Relaxed structures from a DFT study of Co substituting for Cu at the (211) twin boundary in θ-CuAl2

They can include metastable forms and reference structures, such as a clean host or a free molecule. Learned potentials proposed many of the starting structures, and made any amorphous part.

A periodic cell (Al96CoCu47), relaxed in r2SCAN with the first 24 atoms held:
144
Lattice="6.8402 -4.8015 0 1.689 9.603 0 0 0 28.1067" pbc="T T T"
Cu 1.464 2.077 0.713
Cu 2.308 6.878 0.713
Al 4.456 -0.753 1.02
Al 5.3 4.048 1.02
Al 5.98 -3.622 1.318
Al 6.825 1.18 1.318
Al 1.536 -0.371 1.495
Al 2.381 4.43 1.495
Al 3.8 1.877 1.702
Al 4.644 6.678 1.702
Cu 6.787 -1.255 1.821
Cu 7.631 3.546 1.821
Cu 1.587 2.341 26.371
Cu 2.431 7.142 26.371
Al 5.429 0.671 26.752
Al 6.273 5.473 26.752
Al 0.71 0.084 27.033
Al 1.554 4.885 27.033
Al 2.979 -1.721 27.088
Al 3.823 3.08 27.088
Al 6.177 -1.979 27.387
Al 7.022 2.823 27.387
Cu 3.087 0.707 27.653
Cu 3.932 5.509 27.653
Cu 5.325 0.292 3.06
Cu 6.169 5.092 3.06
Al 1.455 2.05 3.267
Al 2.3 6.853 3.269
Al 5.312 -2.194 3.713
Al 3.001 -0.578 3.68
Al 6.157 2.608 3.714
Al 3.846 4.224 3.68
Al 7.635 -0.095 4.013
Al 8.478 4.707 4.014
Cu 3.804 1.752 4.245
Cu 4.649 6.555 4.245
Cu 2.294 3.207 5.412
Cu 3.138 8.009 5.414
Al 5.299 0.217 5.619
Al 6.143 5.018 5.62
Al 6.795 -2.44 5.938
Al 7.641 2.362 5.939
Al 2.313 0.741 6.071
Al 3.158 5.542 6.069
Al 3.806 -1.903 6.361
Al 4.651 2.899 6.36
Cu 7.645 -0.116 6.572
Cu 8.489 4.688 6.573
Cu 5.3 -3.445 7.743
Cu 6.145 1.354 7.74
Al 2.296 3.138 7.972
Al 3.138 7.941 7.974
Al 3.797 0.498 8.309
Al 4.642 5.299 8.307
Al 6.131 -1.12 8.366
Al 6.976 3.681 8.363
Al 0.81 1.009 8.71
Al 1.656 5.806 8.707
Cu 3.791 -1.973 8.914
Cu 4.639 2.827 8.912
Cu 2.305 -0.528 10.124
Cu 3.153 4.267 10.122
Al 5.294 -3.489 10.281
Al 6.139 1.301 10.276
Al 0.812 3.402 10.571
Al 1.66 8.202 10.558
Al 3.196 1.795 10.788
Al 4.03 6.597 10.776
Al 4.637 -0.802 11.043
Al 5.49 3.998 11.033
Cu 0.802 0.928 11.268
Cu 1.645 5.716 11.262
Cu 6.114 -2.331 12.341
Cu 6.972 2.468 12.318
Al 2.282 -0.646 12.702
Al 3.141 4.142 12.699
Al 7.035 -0.069 13.037
Al 7.856 4.723 12.994
Al 4.743 1.733 13.078
Al 5.552 6.528 13.081
Al 1.538 2.003 13.343
Al 2.397 6.792 13.326
Cu 4.626 -0.707 13.611
Cu 5.475 4.102 13.603
Cu 6.267 -2.061 14.787
Cu 7.039 2.693 14.774
Al 3.231 0.732 15.084
Al 4.073 5.531 15.14
Al 1.777 3.609 15.418
Al 2.538 8.408 15.379
Al 7.004 5.169 15.549
Al 6.129 0.371 15.568
Al 3.904 -1.886 15.759
Al 4.687 2.955 15.795
Cu 1.735 6.042 15.841
Cu 0.896 1.226 15.886
Cu 2.354 -0.32 17.121
Co 3.223 4.475 17.095
Al 6.226 -2.059 17.335
Al 7.08 2.72 17.312
Al 5.471 5.32 17.707
Al 3.219 6.88 17.735
Al 4.682 0.538 17.76
Al 2.403 2.24 17.753
Al 0.987 4.856 18.028
Al 0.05 0.07 18.064
Cu 3.876 -1.779 18.3
Cu 4.755 2.999 18.316
Cu 5.373 -3.246 19.448
Cu 6.272 1.556 19.448
Al 3.241 4.562 19.587
Al 2.39 -0.227 19.661
Al 0.892 2.42 19.98
Al 1.762 7.226 19.985
Al 5.392 -0.775 20.117
Al 6.244 4.024 20.118
Al 3.908 1.875 20.42
Al 4.716 6.681 20.411
Cu 0.053 0.102 20.613
Cu 0.899 4.896 20.618
Cu 2.411 3.439 21.766
Cu 3.24 8.242 21.793
Al 5.401 -3.144 22.004
Al 6.26 1.648 22.015
Al 3.899 -0.5 22.35
Al 4.745 4.298 22.346
Al 1.563 1.119 22.404
Al 2.414 5.906 22.401
Al 6.898 -1.013 22.751
Al 7.735 3.793 22.751
Cu 3.91 1.967 22.956
Cu 4.751 6.77 22.955
Cu 5.398 0.53 24.167
Cu 6.242 5.334 24.164
Al 2.41 3.497 24.31
Al 3.257 8.301 24.323
Al 6.897 -3.395 24.603
Al 7.741 1.407 24.604
Al 4.521 -1.797 24.811
Al 5.365 3.007 24.814
Al 3.068 0.801 25.087
Al 3.912 5.601 25.088
Cu 6.906 -0.913 25.305
Cu 7.748 3.891 25.307

A periodic cell (Al96CoCu47), relaxed in r2SCAN with the first 24 atoms held:
144
Lattice="6.8402 -4.8015 0 1.689 9.603 0 0 0 28.1067" pbc="T T T"
Cu 1.464 2.077 0.713
Cu 2.308 6.878 0.713
Al 4.456 -0.753 1.02
Al 5.3 4.048 1.02
Al 5.98 -3.622 1.318
Al 6.825 1.18 1.318
Al 1.536 -0.371 1.495
Al 2.381 4.43 1.495
Al 3.8 1.877 1.702
Al 4.644 6.678 1.702
Cu 6.787 -1.255 1.821
Cu 7.631 3.546 1.821
Cu 1.587 2.341 26.371
Cu 2.431 7.142 26.371
Al 5.429 0.671 26.752
Al 6.273 5.473 26.752
Al 0.71 0.084 27.033
Al 1.554 4.885 27.033
Al 2.979 -1.721 27.088
Al 3.823 3.08 27.088
Al 6.177 -1.979 27.387
Al 7.022 2.823 27.387
Cu 3.087 0.707 27.653
Cu 3.932 5.509 27.653
Cu 5.322 0.29 3.061
Cu 6.169 5.089 3.063
Al 1.453 2.046 3.265
Al 2.297 6.85 3.266
Al 5.309 -2.196 3.709
Al 2.998 -0.582 3.679
Al 6.157 2.605 3.714
Al 3.843 4.217 3.681
Al 7.633 -0.097 4.009
Al 8.477 4.703 4.021
Cu 3.802 1.748 4.245
Cu 4.646 6.546 4.242
Cu 2.288 3.201 5.41
Cu 3.137 8.001 5.41
Al 5.29 0.207 5.619
Al 6.143 5.003 5.62
Al 6.793 -2.457 5.937
Al 7.633 2.358 5.94
Al 2.303 0.734 6.073
Al 3.147 5.538 6.069
Al 3.81 -1.926 6.354
Al 4.642 2.887 6.365
Cu 7.633 -0.122 6.559
Cu 8.494 4.678 6.588
Cu 5.296 -3.469 7.736
Cu 6.135 1.338 7.743
Al 2.27 3.119 7.957
Al 3.146 7.91 7.952
Al 3.804 0.458 8.292
Al 4.64 5.264 8.293
Al 6.141 -1.141 8.357
Al 6.958 3.654 8.362
Al 1.641 5.796 8.704
Al 0.812 0.981 8.777
Cu 3.808 -2.016 8.91
Cu 4.598 2.789 8.914
Cu 2.312 -0.582 10.084
Cu 3.128 4.25 10.104
Al 5.366 -3.544 10.297
Al 6.115 1.282 10.271
Al 0.8 3.296 10.571
Al 1.664 8.261 10.566
Al 4.022 6.557 10.734
Al 3.086 1.739 10.778
Al 4.618 -0.838 11.023
Al 5.456 3.976 11.01
Cu 1.624 5.698 11.243
Co 0.794 0.894 11.272
Cu 6.078 -2.33 12.336
Cu 6.954 2.452 12.301
Al 2.215 -0.623 12.633
Al 3.127 4.138 12.691
Al 7.874 4.743 12.927
Al 6.966 -0.065 12.976
Al 4.717 1.737 13.03
Al 5.52 6.555 13.041
Al 1.503 1.973 13.259
Al 2.375 6.774 13.317
Cu 4.578 -0.701 13.582
Cu 5.488 4.113 13.577
Cu 7.084 2.717 14.745
Cu 6.232 -2.034 14.771
Al 3.233 0.768 15.062
Al 4.089 5.548 15.066
Al 1.743 3.61 15.317
Al 2.565 8.419 15.36
Al 7.011 5.185 15.505
Al 6.159 0.382 15.55
Al 4.754 2.927 15.744
Al 3.895 -1.869 15.756
Cu 0.903 1.256 15.841
Cu 1.755 6.046 15.864
Cu 2.371 -0.285 17.102
Cu 3.218 4.506 17.098
Al 6.244 -2.04 17.31
Al 7.091 2.756 17.302
Al 4.691 0.584 17.731
Al 2.381 2.197 17.736
Al 5.555 5.382 17.709
Al 3.233 6.995 17.747
Al 0.061 0.098 18.047
Al 0.91 4.898 18.058
Cu 3.892 -1.75 18.292
Cu 4.742 3.056 18.286
Cu 5.41 -3.202 19.453
Cu 6.253 1.604 19.456
Al 2.4 -0.209 19.658
Al 3.245 4.59 19.658
Al 0.91 2.448 19.976
Al 1.753 7.248 19.98
Al 5.393 -0.736 20.108
Al 6.235 4.069 20.108
Al 3.897 1.908 20.404
Al 4.74 6.706 20.403
Cu 0.059 0.12 20.61
Cu 0.903 4.923 20.613
Cu 2.404 3.451 21.782
Cu 3.25 8.254 21.783
Al 5.412 -3.13 22.012
Al 6.255 1.672 22.014
Al 3.908 -0.492 22.35
Al 1.572 1.125 22.4
Al 4.752 4.308 22.352
Al 2.417 5.926 22.401
Al 6.899 -0.996 22.752
Al 7.745 3.805 22.753
Cu 3.911 1.977 22.956
Cu 4.756 6.779 22.955
Cu 5.402 0.539 24.166
Cu 6.247 5.34 24.165
Al 2.413 3.504 24.32
Al 3.258 8.305 24.32
Al 6.899 -3.392 24.602
Al 7.742 1.41 24.602
Al 4.524 -1.79 24.811
Al 5.368 3.012 24.812
Al 3.071 0.805 25.086
Al 3.916 5.607 25.086
Cu 6.906 -0.91 25.309
Cu 7.751 3.892 25.309

A periodic cell (Al96CoCu47), relaxed in r2SCAN with the first 24 atoms held:
144
Lattice="6.8402 -4.8015 0 1.689 9.603 0 0 0 28.1067" pbc="T T T"
Cu 1.464 2.077 0.713
Cu 2.308 6.878 0.713
Al 4.456 -0.753 1.02
Al 5.3 4.048 1.02
Al 5.98 -3.622 1.318
Al 6.825 1.18 1.318
Al 1.536 -0.371 1.495
Al 2.381 4.43 1.495
Al 3.8 1.877 1.702
Al 4.644 6.678 1.702
Cu 6.787 -1.255 1.821
Cu 7.631 3.546 1.821
Cu 1.587 2.341 26.371
Cu 2.431 7.142 26.371
Al 5.429 0.671 26.752
Al 6.273 5.473 26.752
Al 0.71 0.084 27.033
Al 1.554 4.885 27.033
Al 2.979 -1.721 27.088
Al 3.823 3.08 27.088
Al 6.177 -1.979 27.387
Al 7.022 2.823 27.387
Cu 3.087 0.707 27.653
Cu 3.932 5.509 27.653
Cu 5.325 0.291 3.06
Cu 6.169 5.092 3.058
Al 1.458 2.051 3.267
Al 2.3 6.851 3.267
Al 5.312 -2.194 3.712
Al 3.003 -0.577 3.679
Al 6.157 2.608 3.712
Al 3.847 4.223 3.68
Al 7.636 -0.094 4.014
Al 8.479 4.707 4.011
Cu 3.806 1.754 4.243
Cu 4.649 6.554 4.243
Cu 2.296 3.208 5.415
Cu 3.139 8.01 5.41
Al 5.3 0.221 5.619
Al 6.142 5.013 5.616
Al 6.797 -2.442 5.935
Al 7.64 2.362 5.935
Al 2.317 0.743 6.069
Al 3.159 5.543 6.068
Al 3.811 -1.903 6.349
Al 4.65 2.896 6.369
Cu 7.644 -0.117 6.57
Cu 8.489 4.685 6.569
Cu 5.301 -3.45 7.735
Cu 6.15 1.356 7.742
Al 2.304 3.136 7.975
Al 3.139 7.933 7.966
Al 3.801 0.507 8.306
Al 4.645 5.288 8.305
Al 6.129 -1.12 8.361
Al 6.975 3.68 8.371
Al 0.812 1.004 8.702
Al 1.662 5.791 8.706
Cu 3.791 -1.971 8.888
Cu 4.652 2.83 8.934
Cu 2.309 -0.526 10.105
Cu 3.154 4.255 10.123
Al 5.284 -3.503 10.259
Al 6.148 1.29 10.269
Al 1.671 8.177 10.546
Al 0.816 3.387 10.552
Al 4.017 6.603 10.728
Al 3.19 1.785 10.793
Al 4.629 -0.815 11.027
Al 5.474 4.011 11.133
Cu 0.787 0.897 11.26
Cu 1.662 5.691 11.272
Cu 6.116 -2.333 12.307
Cu 6.984 2.425 12.312
Al 2.271 -0.696 12.688
Al 3.217 4.128 12.752
Al 7.778 4.698 12.946
Al 7.035 -0.107 13.011
Al 5.571 6.432 12.997
Al 4.762 1.789 13.106
Al 1.524 1.979 13.319
Al 2.393 6.766 13.336
Cu 4.607 -0.714 13.581
Co 5.506 4.096 13.617
Cu 6.22 -2.089 14.758
Cu 7.088 2.655 14.751
Al 3.221 0.733 15.067
Al 4.137 5.501 15.052
Al 1.699 3.581 15.393
Al 2.551 8.393 15.387
Al 6.924 5.131 15.47
Al 6.153 0.341 15.556
Al 4.753 2.938 15.69
Al 3.88 -1.882 15.753
Cu 0.863 1.211 15.859
Cu 1.779 6.019 15.857
Cu 2.359 -0.302 17.115
Cu 3.21 4.49 17.112
Al 6.225 -2.069 17.306
Al 7.084 2.708 17.305
Al 4.681 0.569 17.725
Al 5.543 5.372 17.721
Al 2.373 2.172 17.75
Al 3.23 6.972 17.759
Al 0.035 0.066 18.049
Al 0.905 4.864 18.067
Cu 3.883 -1.759 18.301
Cu 4.738 3.034 18.272
Cu 5.401 -3.217 19.453
Cu 6.246 1.58 19.453
Al 2.391 -0.215 19.666
Al 3.241 4.572 19.658
Al 0.9 2.433 19.983
Al 1.744 7.236 19.981
Al 5.381 -0.75 20.113
Al 6.226 4.05 20.101
Al 3.894 1.899 20.404
Al 4.731 6.695 20.405
Cu 0.048 0.108 20.616
Cu 0.896 4.91 20.621
Cu 2.4 3.441 21.783
Cu 3.241 8.244 21.785
Al 5.404 -3.139 22.012
Al 6.248 1.663 22.012
Al 4.749 4.301 22.349
Al 3.9 -0.498 22.353
Al 1.568 1.115 22.403
Al 2.412 5.916 22.406
Al 6.893 -1.006 22.755
Al 7.736 3.795 22.755
Cu 3.908 1.972 22.959
Cu 4.75 6.771 22.955
Cu 5.399 0.534 24.166
Cu 6.243 5.335 24.165
Al 2.41 3.5 24.319
Al 3.255 8.3 24.32
Al 6.895 -3.394 24.604
Al 7.74 1.408 24.605
Al 4.522 -1.795 24.811
Al 5.368 3.007 24.813
Al 3.068 0.802 25.087
Al 3.913 5.603 25.087
Cu 6.904 -0.912 25.309
Cu 7.749 3.891 25.31

A periodic cell (Al96CoCu47), relaxed in r2SCAN with the first 24 atoms held:
144
Lattice="6.8402 -4.8015 0 1.689 9.603 0 0 0 28.1067" pbc="T T T"
Cu 1.464 2.077 0.713
Cu 2.308 6.878 0.713
Al 4.456 -0.753 1.02
Al 5.3 4.048 1.02
Al 5.98 -3.622 1.318
Al 6.825 1.18 1.318
Al 1.536 -0.371 1.495
Al 2.381 4.43 1.495
Al 3.8 1.877 1.702
Al 4.644 6.678 1.702
Cu 6.787 -1.255 1.821
Cu 7.631 3.546 1.821
Cu 1.587 2.341 26.371
Cu 2.431 7.142 26.371
Al 5.429 0.671 26.752
Al 6.273 5.473 26.752
Al 0.71 0.084 27.033
Al 1.554 4.885 27.033
Al 2.979 -1.721 27.088
Al 3.823 3.08 27.088
Al 6.177 -1.979 27.387
Al 7.022 2.823 27.387
Cu 3.087 0.707 27.653
Cu 3.932 5.509 27.653
Cu 5.323 0.291 3.06
Cu 6.168 5.093 3.06
Al 1.454 2.05 3.268
Al 2.299 6.852 3.267
Al 5.31 -2.193 3.712
Al 3 -0.577 3.681
Al 6.154 2.608 3.712
Al 3.844 4.224 3.681
Al 7.632 -0.093 4.014
Al 8.477 4.707 4.013
Cu 3.803 1.754 4.244
Cu 4.647 6.554 4.244
Cu 2.29 3.209 5.413
Cu 3.134 8.009 5.411
Al 5.295 0.218 5.62
Al 6.14 5.017 5.617
Al 6.794 -2.439 5.938
Al 7.637 2.361 5.94
Al 2.308 0.742 6.066
Al 3.153 5.544 6.072
Al 3.801 -1.903 6.356
Al 4.645 2.9 6.362
Cu 7.64 -0.113 6.573
Cu 8.484 4.687 6.572
Cu 5.295 -3.447 7.739
Cu 6.138 1.356 7.742
Al 2.289 3.139 7.973
Al 3.13 7.936 7.967
Al 3.79 0.5 8.303
Al 4.634 5.296 8.31
Al 6.124 -1.121 8.359
Al 6.968 3.68 8.364
Al 0.804 1.006 8.708
Al 1.646 5.803 8.714
Cu 3.784 -1.975 8.902
Cu 4.63 2.83 8.914
Cu 2.296 -0.531 10.106
Cu 3.141 4.263 10.137
Al 5.283 -3.501 10.272
Al 6.13 1.312 10.279
Al 0.805 3.399 10.558
Al 1.646 8.202 10.562
Al 3.18 1.79 10.786
Al 4.017 6.599 10.768
Al 4.627 -0.8 11.024
Al 5.465 3.994 11.052
Cu 0.801 0.919 11.269
Cu 1.637 5.719 11.274
Cu 6.103 -2.324 12.3
Cu 6.958 2.467 12.333
Al 2.276 -0.691 12.676
Al 3.091 4.096 12.731
Al 7.007 -0.085 13.011
Al 7.861 4.734 13.014
Al 5.573 6.523 13.037
Al 4.723 1.725 13.082
Al 2.381 6.783 13.347
Al 1.456 1.93 13.408
Cu 4.597 -0.697 13.607
Cu 5.477 4.102 13.616
Cu 6.203 -2.087 14.748
Cu 7.085 2.717 14.78
Al 3.196 0.759 15.113
Al 4.097 5.542 15.081
Al 1.665 3.562 15.426
Al 2.589 8.465 15.368
Al 6.134 0.374 15.543
Al 7.095 5.193 15.597
Al 3.902 -1.886 15.761
Co 0.924 1.228 15.847
Al 4.759 2.919 15.769
Cu 1.76 6.038 15.865
Cu 2.401 -0.343 17.137
Cu 3.218 4.5 17.111
Al 6.305 -2.112 17.27
Al 7.088 2.744 17.332
Al 4.707 0.555 17.748
Al 2.335 2.138 17.683
Al 5.544 5.349 17.733
Al 3.246 6.962 17.764
Al 0.102 0.105 17.999
Al 0.899 4.883 18.064
Cu 3.928 -1.778 18.295
Cu 4.709 3.023 18.299
Cu 5.42 -3.228 19.457
Cu 6.249 1.585 19.461
Al 2.418 -0.241 19.676
Al 3.239 4.579 19.662
Al 0.923 2.431 19.972
Al 1.751 7.233 19.983
Al 5.401 -0.763 20.121
Al 6.239 4.046 20.11
Al 3.89 1.892 20.41
Al 4.753 6.683 20.411
Cu 0.068 0.101 20.598
Cu 0.899 4.909 20.623
Cu 2.401 3.44 21.784
Cu 3.25 8.235 21.782
Al 5.415 -3.148 22.01
Al 6.254 1.667 22.017
Al 3.903 -0.499 22.353
Al 1.57 1.111 22.396
Al 4.749 4.3 22.352
Al 2.413 5.915 22.41
Al 7.745 3.796 22.75
Al 6.894 -1.007 22.755
Cu 3.908 1.971 22.96
Cu 4.756 6.77 22.959
Cu 5.399 0.534 24.166
Cu 6.246 5.334 24.163
Al 2.412 3.5 24.319
Al 3.256 8.301 24.318
Al 6.898 -3.395 24.6
Al 7.74 1.408 24.606
Al 4.524 -1.795 24.814
Al 5.368 3.007 24.815
Al 3.07 0.8 25.088
Al 3.914 5.603 25.087
Cu 6.905 -0.913 25.308
Cu 7.751 3.891 25.31

A periodic cell (Al96CoCu47), relaxed in r2SCAN with the first 24 atoms held:
144
Lattice="6.8402 -4.8015 0 1.689 9.603 0 0 0 28.1067" pbc="T T T"
Cu 1.464 2.077 0.713
Cu 2.308 6.878 0.713
Al 4.456 -0.753 1.02
Al 5.3 4.048 1.02
Al 5.98 -3.622 1.318
Al 6.825 1.18 1.318
Al 1.536 -0.371 1.495
Al 2.381 4.43 1.495
Al 3.8 1.877 1.702
Al 4.644 6.678 1.702
Cu 6.787 -1.255 1.821
Cu 7.631 3.546 1.821
Cu 1.587 2.341 26.371
Cu 2.431 7.142 26.371
Al 5.429 0.671 26.752
Al 6.273 5.473 26.752
Al 0.71 0.084 27.033
Al 1.554 4.885 27.033
Al 2.979 -1.721 27.088
Al 3.823 3.08 27.088
Al 6.177 -1.979 27.387
Al 7.022 2.823 27.387
Cu 3.087 0.707 27.653
Cu 3.932 5.509 27.653
Cu 5.322 0.287 3.058
Cu 6.166 5.088 3.06
Al 1.451 2.042 3.264
Al 2.296 6.845 3.265
Al 5.306 -2.198 3.706
Al 2.999 -0.59 3.679
Al 6.154 2.603 3.711
Al 3.843 4.214 3.678
Al 7.63 -0.103 4.013
Al 8.477 4.699 4.013
Cu 3.802 1.74 4.245
Cu 4.644 6.543 4.247
Cu 2.289 3.191 5.402
Cu 3.131 7.995 5.409
Al 5.294 0.201 5.619
Al 6.137 5.002 5.617
Al 6.788 -2.458 5.928
Al 7.632 2.34 5.933
Al 2.308 0.725 6.068
Al 3.147 5.529 6.071
Al 3.799 -1.915 6.358
Al 4.651 2.874 6.357
Cu 7.637 -0.143 6.565
Cu 8.484 4.672 6.567
Cu 5.294 -3.462 7.731
Cu 6.146 1.326 7.749
Al 2.298 3.097 7.955
Al 3.118 7.909 7.971
Al 3.793 0.463 8.309
Al 6.967 3.658 8.335
Al 4.645 5.262 8.297
Al 6.125 -1.14 8.366
Al 0.799 0.976 8.71
Al 1.661 5.748 8.686
Cu 3.778 -2.003 8.903
Cu 4.631 2.79 8.896
Cu 2.262 -0.585 10.114
Cu 3.181 4.224 10.118
Al 5.277 -3.524 10.269
Al 6.159 1.293 10.312
Al 0.828 3.347 10.542
Al 1.591 8.123 10.579
Al 3.164 1.748 10.761
Al 4.047 6.545 10.768
Al 4.61 -0.835 11.02
Al 5.541 3.902 11.056
Cu 1.678 5.657 11.227
Cu 0.783 0.881 11.261
Cu 6.117 -2.352 12.315
Co 6.972 2.408 12.29
Al 2.259 -0.703 12.703
Al 3.121 4.105 12.7
Al 6.961 -0.025 12.922
Al 7.813 4.59 12.933
Al 4.809 1.735 12.997
Al 5.585 6.522 13.058
Al 1.505 1.961 13.331
Al 2.28 6.777 13.314
Cu 4.602 -0.711 13.585
Cu 5.459 4.094 13.605
Cu 6.255 -2.028 14.757
Cu 7.068 2.714 14.758
Al 3.258 0.767 15.043
Al 4.071 5.563 15.049
Al 1.739 3.644 15.348
Al 2.571 8.437 15.354
Al 6.173 0.386 15.545
Al 7.026 5.196 15.506
Al 3.899 -1.877 15.748
Al 4.741 2.936 15.762
Cu 0.923 1.277 15.864
Cu 1.765 6.075 15.889
Cu 2.387 -0.273 17.096
Cu 3.228 4.532 17.114
Al 6.25 -2.029 17.308
Al 7.091 2.776 17.306
Al 4.704 0.597 17.729
Al 2.396 2.213 17.747
Al 5.562 5.397 17.706
Al 3.242 7.017 17.76
Al 0.072 0.113 18.049
Al 0.916 4.91 18.065
Cu 3.901 -1.736 18.29
Cu 4.745 3.071 18.297
Cu 5.416 -3.186 19.453
Cu 6.261 1.615 19.457
Al 2.405 -0.199 19.657
Al 3.252 4.605 19.668
Al 0.916 2.461 19.982
Al 1.757 7.261 19.989
Al 5.395 -0.721 20.11
Al 6.242 4.083 20.108
Al 3.901 1.919 20.405
Al 4.746 6.723 20.404
Cu 0.066 0.134 20.61
Cu 0.908 4.935 20.619
Cu 2.409 3.462 21.787
Cu 3.254 8.266 21.788
Al 5.415 -3.12 22.013
Al 6.26 1.682 22.017
Al 3.911 -0.484 22.352
Al 1.575 1.136 22.405
Al 4.756 4.318 22.351
Al 2.421 5.938 22.405
Al 6.902 -0.988 22.754
Al 7.749 3.815 22.752
Cu 3.915 1.985 22.957
Cu 4.76 6.788 22.957
Cu 5.404 0.544 24.167
Cu 6.249 5.346 24.164
Al 2.414 3.508 24.323
Al 3.259 8.31 24.324
Al 6.899 -3.388 24.604
Al 7.744 1.413 24.603
Al 4.527 -1.785 24.813
Al 5.371 3.018 24.814
Al 3.073 0.809 25.086
Al 3.918 5.612 25.085
Cu 6.907 -0.906 25.31
Cu 7.751 3.895 25.31

A periodic cell (Al96CoCu47), relaxed in r2SCAN with the first 24 atoms held:
144
Lattice="6.8402 -4.8015 0 1.689 9.603 0 0 0 28.1067" pbc="T T T"
Cu 1.464 2.077 0.713
Cu 2.308 6.878 0.713
Al 4.456 -0.753 1.02
Al 5.3 4.048 1.02
Al 5.98 -3.622 1.318
Al 6.825 1.18 1.318
Al 1.536 -0.371 1.495
Al 2.381 4.43 1.495
Al 3.8 1.877 1.702
Al 4.644 6.678 1.702
Cu 6.787 -1.255 1.821
Cu 7.631 3.546 1.821
Cu 1.587 2.341 26.371
Cu 2.431 7.142 26.371
Al 5.429 0.671 26.752
Al 6.273 5.473 26.752
Al 0.71 0.084 27.033
Al 1.554 4.885 27.033
Al 2.979 -1.721 27.088
Al 3.823 3.08 27.088
Al 6.177 -1.979 27.387
Al 7.022 2.823 27.387
Cu 3.087 0.707 27.653
Cu 3.932 5.509 27.653
Cu 5.322 0.285 3.059
Cu 6.166 5.086 3.059
Al 1.449 2.04 3.265
Al 2.294 6.841 3.264
Al 5.307 -2.201 3.711
Al 2.996 -0.591 3.678
Al 6.151 2.601 3.712
Al 3.84 4.211 3.68
Al 7.629 -0.104 4.014
Al 8.474 4.697 4.013
Cu 3.798 1.74 4.242
Cu 4.642 6.54 4.243
Cu 2.282 3.189 5.407
Cu 3.127 7.99 5.406
Al 5.287 0.196 5.614
Al 6.132 4.994 5.613
Al 6.784 -2.465 5.936
Al 7.627 2.336 5.939
Al 2.298 0.721 6.06
Al 3.141 5.524 6.064
Al 3.795 -1.926 6.356
Al 4.637 2.876 6.36
Cu 7.627 -0.142 6.571
Cu 8.474 4.66 6.569
Cu 5.284 -3.479 7.735
Cu 6.126 1.322 7.743
Al 2.271 3.098 7.962
Al 3.121 7.903 7.963
Al 3.776 0.462 8.295
Al 4.622 5.262 8.3
Al 6.112 -1.154 8.364
Al 6.955 3.65 8.358
Al 0.787 0.964 8.712
Al 1.633 5.771 8.705
Cu 3.775 -2.008 8.899
Cu 4.612 2.791 8.905
Cu 2.288 -0.567 10.102
Cu 3.113 4.228 10.105
Al 5.27 -3.541 10.274
Al 6.105 1.259 10.277
Al 0.787 3.34 10.561
Al 1.629 8.155 10.553
Al 3.979 6.565 10.74
Al 3.156 1.755 10.773
Al 4.615 -0.864 11.039
Al 5.444 3.96 11.019
Cu 0.776 0.854 11.275
Cu 1.62 5.682 11.262
Cu 6.098 -2.416 12.349
Cu 6.914 2.421 12.322
Al 2.257 -0.74 12.688
Al 3.095 4.13 12.691
Al 6.955 -0.131 12.942
Al 7.847 4.622 13.021
Al 5.532 6.499 12.981
Al 4.706 1.713 13.063
Al 1.52 1.951 13.341
Al 2.248 6.759 13.402
Cu 4.59 -0.735 13.596
Cu 5.432 4.084 13.569
Cu 6.264 -2.008 14.789
Co 7.161 2.859 14.783
Al 4.087 5.556 15.047
Al 3.254 0.752 15.085
Al 1.761 3.647 15.352
Al 2.519 8.45 15.404
Al 6.239 0.538 15.468
Al 7.015 5.152 15.553
Al 4.847 2.945 15.732
Al 3.911 -1.889 15.759
Cu 0.938 1.301 15.889
Cu 1.797 6.071 15.897
Cu 2.386 -0.272 17.114
Cu 3.258 4.527 17.104
Al 6.265 -2.007 17.32
Al 7.128 2.805 17.257
Al 4.745 0.6 17.684
Al 5.568 5.415 17.747
Al 2.418 2.22 17.758
Al 3.274 7.011 17.772
Al 0.083 0.136 18.082
Al 0.941 4.92 18.063
Cu 3.922 -1.715 18.295
Cu 4.761 3.072 18.291
Cu 6.284 1.632 19.436
Cu 5.424 -3.168 19.479
Al 2.419 -0.186 19.669
Al 3.27 4.605 19.668
Al 0.923 2.472 19.985
Al 1.769 7.273 19.981
Al 5.412 -0.697 20.104
Al 6.256 4.087 20.112
Al 3.919 1.929 20.4
Al 4.755 6.732 20.404
Cu 0.074 0.142 20.625
Cu 0.924 4.946 20.615
Cu 2.418 3.47 21.79
Cu 3.263 8.272 21.791
Al 5.426 -3.11 22.027
Al 6.265 1.687 22.008
Al 3.924 -0.477 22.348
Al 1.584 1.144 22.407
Al 4.764 4.323 22.354
Al 2.427 5.947 22.407
Al 6.911 -0.975 22.752
Al 7.754 3.818 22.757
Cu 3.923 1.991 22.954
Cu 4.766 6.794 22.956
Cu 5.409 0.551 24.167
Cu 6.252 5.351 24.168
Al 2.42 3.51 24.325
Al 3.264 8.312 24.328
Al 6.902 -3.385 24.603
Al 7.747 1.417 24.602
Al 4.53 -1.779 24.814
Al 5.375 3.021 24.816
Al 3.078 0.814 25.086
Al 3.921 5.614 25.086
Cu 6.91 -0.904 25.309
Cu 7.754 3.897 25.311
